Relaxed crystal structures

Pt3Pb (Pm-3m), relaxed in r2SCAN+rVV10:
{"group": "Pm-3m", "cell": {"a": 4.074}, "sites": [["Pt", "3c", 0, 0.5, 0.5], ["Pb", "1a", 0, 0, 0]]}

ScPt (Pm-3m), relaxed in r2SCAN+rVV10:
{"group": "Pm-3m", "cell": {"a": 3.273}, "sites": [["Sc", "1a", 0, 0, 0], ["Pt", "1b", 0.5, 0.5, 0.5]]}

YbPt (Pm-3m), relaxed in r2SCAN+rVV10:
{"group": "Pm-3m", "cell": {"a": 3.418}, "sites": [["Yb", "1a", 0, 0, 0], ["Pt", "1b", 0.5, 0.5, 0.5]]}

CaPt (Pm-3m), no spin, relaxed in r2SCAN+rVV10:
{"group": "Pm-3m", "cell": {"a": 3.444}, "sites": [["Ca", "1a", 0, 0, 0], ["Pt", "1b", 0.5, 0.5, 0.5]]}

LaPt3 (Pm-3m), relaxed in r2SCAN+rVV10:
{"group": "Pm-3m", "cell": {"a": 4.193}, "sites": [["Pt", "3c", 0, 0.5, 0.5], ["La", "1a", 0, 0, 0]]}

KPt3Si (Pm-3m), relaxed in r2SCAN+rVV10:
{"group": "Pm-3m", "cell": {"a": 4.607}, "sites": [["Pt", "3c", 0, 0.5, 0.5], ["K", "1a", 0, 0, 0], ["Si", "1b", 0.5, 0.5, 0.5]]}

KPt3 (Pm-3m), no spin, relaxed in r2SCAN+rVV10:
{"group": "Pm-3m", "cell": {"a": 4.092}, "sites": [["Pt", "3c", 0, 0.5, 0.5], ["K", "1a", 0, 0, 0]]}

NaPt3B (Pm-3m), relaxed in r2SCAN+rVV10:
{"group": "Pm-3m", "cell": {"a": 4.175}, "sites": [["Pt", "3c", 0, 0.5, 0.5], ["Na", "1a", 0, 0, 0], ["B", "1b", 0.5, 0.5, 0.5]]}

LaPt (Pm-3m), relaxed in r2SCAN+rVV10:
{"group": "Pm-3m", "cell": {"a": 3.634}, "sites": [["La", "1a", 0, 0, 0], ["Pt", "1b", 0.5, 0.5, 0.5]]}

BaPt (Pm-3m), relaxed in r2SCAN+rVV10:
{"group": "Pm-3m", "cell": {"a": 3.796}, "sites": [["Ba", "1a", 0, 0, 0], ["Pt", "1b", 0.5, 0.5, 0.5]]}

YPt (Pm-3m), relaxed in r2SCAN+rVV10:
{"group": "Pm-3m", "cell": {"a": 3.468}, "sites": [["Y", "1a", 0, 0, 0], ["Pt", "1b", 0.5, 0.5, 0.5]]}

Pt3Sn (Pm-3m), relaxed in r2SCAN+rVV10:
{"group": "Pm-3m", "cell": {"a": 4.01}, "sites": [["Pt", "3c", 0, 0.5, 0.5], ["Sn", "1a", 0, 0, 0]]}
